Relaxed structures from a DFT study of interstitial H next to interstitial H in Al2O3 (R-3c)

They can include metastable forms, forms that only their symmetry keeps from distorting, and reference structures, such as a clean host or a free molecule. Many lattices were held, and may come from another functional. Learned potentials proposed many of the starting structures, and made any amorphous part.

A supercell with the defect (32 Al, 2 H and 48 O atoms), relaxed in r2SCAN:
82
Lattice="4.7596 8.2438 0 9.5191 0 0 4.7596 -2.7479 -8.6642" pbc="T T T"
Al 9.512 -0.001 -8.427
Al 14.275 0.003 -8.441
Al 11.902 4.118 -8.426
Al 16.661 4.128 -8.426
O 5.702 -1.441 -7.631
O 10.428 -1.378 -7.584
O 7.861 -0.116 -7.578
O 12.557 -0.097 -7.633
O 10.232 1.487 -7.582
O 15.048 1.542 -7.634
O 12.824 2.746 -7.579
O 8.064 2.757 -7.581
O 10.253 3.999 -7.58
O 15.008 4.026 -7.584
O 12.638 5.602 -7.582
O 17.387 5.615 -7.578
Al 7.154 1.384 -6.736
Al 11.87 1.389 -6.74
Al 9.517 5.467 -6.734
Al 14.282 5.498 -6.74
H 4.972 -0.285 -6.509
H 14.065 0.284 -6.485
Al 7.168 -1.388 -6.256
Al 11.884 -1.384 -6.26
Al 9.516 2.746 -6.256
Al 14.28 2.778 -6.263
O 3.99 -1.542 -5.362
O 8.806 -1.487 -5.414
O 6.482 0.097 -5.363
O 11.177 0.116 -5.418
O 8.61 1.378 -5.413
O 13.336 1.442 -5.365
O 6.411 2.629 -5.418
O 11.159 2.643 -5.414
O 8.789 4.218 -5.413
O 13.545 4.245 -5.416
O 10.974 5.499 -5.417
O 15.733 5.487 -5.415
Al 4.763 -0.003 -4.556
Al 9.526 0.002 -4.569
Al 7.137 4.116 -4.57
Al 11.895 4.126 -4.57
Al 7.15 1.367 -4.083
Al 11.898 1.385 -4.083
Al 9.508 5.49 -4.082
Al 14.28 5.496 -4.093
O 5.677 4.12 -3.254
O 12.628 5.389 -3.253
O 15.011 6.981 -3.252
O 3.302 0.003 -3.247
O 8.076 0.001 -3.236
O 5.49 1.26 -3.247
O 10.251 1.263 -3.247
O 7.866 2.858 -3.248
O 12.619 2.872 -3.238
O 10.439 4.124 -3.248
O 7.861 5.372 -3.236
O 10.245 6.981 -3.245
Al 4.757 2.749 -2.409
Al 9.518 2.748 -2.41
Al 7.14 6.867 -2.408
Al 11.902 6.872 -2.408
Al 4.76 0 -1.922
Al 9.521 -0.001 -1.923
Al 7.136 4.121 -1.925
Al 11.898 4.125 -1.924
O 1.659 -0.123 -1.094
O 6.413 -0.109 -1.084
O 4.028 1.485 -1.085
O 8.788 1.489 -1.086
O 6.203 2.748 -1.096
O 10.976 2.745 -1.085
O 4.027 4.011 -1.08
O 8.793 4.011 -1.087
O 6.41 5.603 -1.079
O 11.176 5.62 -1.096
O 8.599 6.868 -1.084
O 13.361 6.873 -1.078
Al 9.529 5.502 -0.25
Al 2.381 1.363 -0.249
Al 7.128 1.381 -0.249
Al 4.758 5.496 -0.239

A supercell with the defect (32 Al, 2 H and 48 O atoms), relaxed in HSE06:
82
Lattice="4.7596 8.2438 0 9.5191 0 0 4.7596 -2.7479 -8.6642" pbc="T T T"
Al 9.512 -0.001 -8.426
Al 14.275 0.003 -8.442
Al 11.902 4.118 -8.425
Al 16.661 4.128 -8.424
O 5.702 -1.44 -7.631
O 10.429 -1.378 -7.584
O 7.861 -0.116 -7.578
O 12.558 -0.097 -7.633
O 10.231 1.487 -7.582
O 15.046 1.541 -7.633
O 12.824 2.746 -7.579
O 8.064 2.757 -7.581
O 10.252 3.999 -7.58
O 15.008 4.025 -7.583
O 12.638 5.602 -7.582
O 17.387 5.615 -7.578
Al 7.153 1.384 -6.737
Al 11.87 1.389 -6.741
Al 9.518 5.467 -6.735
Al 14.282 5.498 -6.741
H 4.973 -0.286 -6.508
H 14.064 0.288 -6.488
Al 7.168 -1.389 -6.255
Al 11.885 -1.383 -6.259
Al 9.515 2.746 -6.255
Al 14.28 2.777 -6.261
O 3.992 -1.541 -5.363
O 8.807 -1.487 -5.414
O 6.481 0.097 -5.363
O 11.177 0.116 -5.418
O 8.609 1.378 -5.413
O 13.336 1.441 -5.366
O 6.411 2.629 -5.418
O 11.159 2.642 -5.414
O 8.789 4.219 -5.413
O 13.545 4.245 -5.416
O 10.974 5.498 -5.418
O 15.733 5.487 -5.415
Al 4.763 -0.003 -4.555
Al 9.526 0.002 -4.57
Al 7.137 4.116 -4.572
Al 11.896 4.126 -4.572
Al 7.15 1.367 -4.082
Al 11.898 1.385 -4.082
Al 9.509 5.49 -4.081
Al 14.28 5.496 -4.092
O 5.677 4.12 -3.254
O 12.628 5.388 -3.253
O 15.011 6.982 -3.252
O 3.303 0.003 -3.247
O 8.076 0.001 -3.236
O 5.49 1.259 -3.246
O 10.251 1.263 -3.247
O 7.866 2.858 -3.249
O 12.619 2.872 -3.238
O 10.439 4.124 -3.249
O 7.861 5.371 -3.236
O 10.245 6.982 -3.244
Al 4.757 2.749 -2.41
Al 9.518 2.748 -2.412
Al 7.139 6.867 -2.409
Al 11.902 6.871 -2.408
Al 4.76 0 -1.921
Al 9.521 -0.001 -1.922
Al 7.136 4.121 -1.924
Al 11.899 4.125 -1.923
O 1.659 -0.123 -1.094
O 6.413 -0.11 -1.083
O 4.028 1.485 -1.085
O 8.788 1.489 -1.086
O 6.203 2.748 -1.096
O 10.975 2.746 -1.085
O 4.027 4.01 -1.08
O 8.793 4.01 -1.088
O 6.41 5.604 -1.079
O 11.177 5.62 -1.096
O 8.599 6.868 -1.083
O 13.361 6.872 -1.078
Al 9.529 5.502 -0.251
Al 2.381 1.364 -0.25
Al 7.128 1.381 -0.25
Al 4.758 5.496 -0.24

A supercell with the defect (32 Al, 2 H and 48 O atoms), relaxed in PBEsol:
82
Lattice="4.7596 8.2438 0 9.5191 0 0 4.7596 -2.7479 -8.6642" pbc="T T T"
Al 9.512 -0.001 -8.425
Al 14.275 0.004 -8.435
Al 11.901 4.119 -8.424
Al 16.66 4.127 -8.424
O 5.702 -1.443 -7.631
O 10.43 -1.378 -7.584
O 7.86 -0.118 -7.579
O 12.555 -0.096 -7.633
O 10.231 1.488 -7.582
O 15.048 1.544 -7.633
O 12.826 2.746 -7.58
O 8.065 2.756 -7.581
O 10.252 3.998 -7.58
O 15.008 4.025 -7.584
O 12.638 5.603 -7.583
O 17.385 5.617 -7.579
Al 7.154 1.382 -6.737
Al 11.871 1.39 -6.741
Al 9.515 5.467 -6.734
Al 14.282 5.498 -6.742
H 4.98 -0.295 -6.508
H 14.057 0.297 -6.488
Al 7.167 -1.39 -6.255
Al 11.884 -1.382 -6.259
Al 9.515 2.746 -6.255
Al 14.282 2.777 -6.262
O 3.99 -1.544 -5.363
O 8.807 -1.488 -5.415
O 6.483 0.097 -5.363
O 11.178 0.118 -5.417
O 8.608 1.378 -5.412
O 13.336 1.444 -5.365
O 6.412 2.627 -5.417
O 11.16 2.641 -5.413
O 8.79 4.219 -5.412
O 13.546 4.246 -5.416
O 10.972 5.498 -5.417
O 15.733 5.488 -5.416
Al 4.763 -0.003 -4.562
Al 9.525 0.001 -4.571
Al 7.137 4.117 -4.572
Al 11.896 4.125 -4.572
Al 7.151 1.369 -4.08
Al 11.896 1.384 -4.08
Al 9.51 5.488 -4.079
Al 14.28 5.496 -4.091
O 5.678 4.12 -3.254
O 12.627 5.387 -3.253
O 15.01 6.983 -3.252
O 3.304 0.003 -3.249
O 8.077 0.001 -3.236
O 5.49 1.259 -3.247
O 10.249 1.262 -3.246
O 7.865 2.86 -3.247
O 12.618 2.872 -3.238
O 10.44 4.123 -3.247
O 7.861 5.37 -3.235
O 10.244 6.982 -3.246
Al 4.757 2.749 -2.412
Al 9.518 2.748 -2.409
Al 7.14 6.867 -2.411
Al 11.902 6.872 -2.41
Al 4.76 0 -1.923
Al 9.522 -0.001 -1.92
Al 7.136 4.12 -1.922
Al 11.898 4.125 -1.921
O 1.66 -0.124 -1.094
O 6.413 -0.111 -1.085
O 4.029 1.486 -1.086
O 8.789 1.49 -1.085
O 6.202 2.747 -1.096
O 10.975 2.746 -1.083
O 4.028 4.009 -1.08
O 8.794 4.01 -1.086
O 6.411 5.605 -1.079
O 11.177 5.622 -1.097
O 8.597 6.869 -1.085
O 13.359 6.872 -1.078
Al 2.382 1.364 -0.252
Al 7.128 1.379 -0.252
Al 9.528 5.504 -0.253
Al 4.758 5.496 -0.241

A supercell with the defect (32 Al, 2 H and 48 O atoms), relaxed in RPBE:
82
Lattice="4.7596 8.2438 0 9.5191 0 0 4.7596 -2.7479 -8.6642" pbc="T T T"
Al 9.512 -0.001 -8.425
Al 14.275 0.004 -8.436
Al 11.901 4.118 -8.424
Al 16.661 4.127 -8.424
O 5.698 -1.444 -7.633
O 10.425 -1.377 -7.584
O 7.861 -0.114 -7.579
O 12.556 -0.092 -7.635
O 10.233 1.484 -7.581
O 15.051 1.54 -7.635
O 12.822 2.745 -7.58
O 8.061 2.757 -7.58
O 10.254 4.002 -7.58
O 15.01 4.028 -7.584
O 12.639 5.599 -7.583
O 17.388 5.614 -7.579
Al 7.154 1.382 -6.736
Al 11.871 1.39 -6.74
Al 9.516 5.467 -6.734
Al 14.282 5.498 -6.742
H 4.974 -0.288 -6.507
H 14.063 0.289 -6.489
Al 7.167 -1.389 -6.256
Al 11.884 -1.382 -6.26
Al 9.516 2.746 -6.255
Al 14.282 2.777 -6.262
O 3.987 -1.54 -5.361
O 8.805 -1.484 -5.415
O 6.482 0.093 -5.361
O 11.177 0.114 -5.417
O 8.613 1.378 -5.412
O 13.34 1.444 -5.363
O 6.41 2.63 -5.417
O 11.158 2.645 -5.413
O 8.788 4.216 -5.412
O 13.544 4.242 -5.417
O 10.976 5.499 -5.417
O 15.737 5.487 -5.416
Al 4.763 -0.003 -4.56
Al 9.526 0.001 -4.571
Al 7.137 4.117 -4.572
Al 11.896 4.126 -4.572
Al 7.151 1.368 -4.08
Al 11.897 1.385 -4.08
Al 9.509 5.489 -4.079
Al 14.28 5.496 -4.091
O 5.674 4.12 -3.254
O 12.629 5.391 -3.253
O 15.013 6.979 -3.252
O 3.299 0.003 -3.248
O 8.073 0.001 -3.235
O 5.492 1.262 -3.247
O 10.252 1.266 -3.246
O 7.867 2.856 -3.247
O 12.62 2.869 -3.237
O 10.436 4.123 -3.248
O 7.863 5.374 -3.235
O 10.246 6.979 -3.245
Al 4.757 2.749 -2.412
Al 9.518 2.748 -2.41
Al 7.14 6.867 -2.41
Al 11.902 6.871 -2.41
Al 4.76 0 -1.922
Al 9.522 -0.001 -1.92
Al 7.136 4.121 -1.922
Al 11.898 4.125 -1.922
O 1.658 -0.121 -1.095
O 6.411 -0.108 -1.085
O 4.027 1.483 -1.086
O 8.786 1.486 -1.085
O 6.205 2.747 -1.097
O 10.979 2.745 -1.084
O 4.025 4.013 -1.08
O 8.792 4.014 -1.087
O 6.409 5.601 -1.079
O 11.175 5.618 -1.097
O 8.602 6.869 -1.084
O 13.364 6.872 -1.078
Al 2.382 1.364 -0.252
Al 7.128 1.38 -0.252
Al 9.529 5.503 -0.253
Al 4.758 5.496 -0.241
